Relaxed point defects in ScIn3 (Pm-3m)

Each is one defect in a periodic cell, named by the atoms that it adds and removes. Nearby atoms may have rearranged, and its site needn't be the most stable one. Unless it was free, the lattice is the bulk crystal's, which may come from another functional.

Ba in place of one Sc atom (BaIn36Sc11), relaxed in r2SCAN:
48
Lattice="4.491 8.9819 4.491 -4.491 -13.4729 -17.9639 -17.9639 -13.4729 -4.491" pbc="T T T"
Sc -13.499 -17.951 -17.953
In -11.221 -15.716 -17.961
In -13.449 -15.696 -15.71
In -11.209 -13.485 -15.735
In -8.976 -11.224 -15.715
In -15.627 -17.95 -15.63
In -4.493 -11.142 -15.627
Sc -17.949 -17.95 -13.502
In -15.706 -15.696 -13.453
Sc -13.468 -13.432 -13.472
In -11.143 -11.3 -13.475
In -2.331 -6.817 -13.466
In -6.746 -11.211 -13.447
Sc -4.529 -8.979 -13.427
In -17.958 -15.716 -11.224
In -15.732 -13.484 -11.212
In -8.961 -11.234 -11.213
In -6.742 -8.979 -11.214
In -4.508 -6.747 -11.209
In -13.473 -11.3 -11.145
In -2.322 -4.488 -11.143
In -15.712 -11.224 -8.978
In -11.209 -11.234 -8.965
Sc -8.977 -8.979 -8.981
In -6.745 -6.724 -8.997
Sc -4.485 -4.488 -8.981
In -13.444 -11.211 -6.75
In -4.483 -6.659 -6.815
In -11.21 -8.979 -6.745
In -8.993 -6.724 -6.748
In -6.731 -4.488 -6.734
In -2.222 -4.474 -6.748
In -15.623 -11.141 -4.496
Sc -13.424 -8.979 -4.533
In -11.205 -6.746 -4.511
In -6.812 -6.659 -4.485
Sc -8.978 -4.488 -4.487
Sc -4.486 -4.527 -4.489
In -2.248 -2.262 -4.508
Sc -0.003 -0.008 -4.458
In -13.462 -6.817 -2.334
In -11.14 -4.487 -2.325
In -4.505 -2.262 -2.251
In -2.327 -0.009 -2.331
In -15.713 -8.98 -2.244
In -6.744 -4.474 -2.225
Ba -13.468 -4.488 0.002
Sc -4.455 -0.008 -0.007
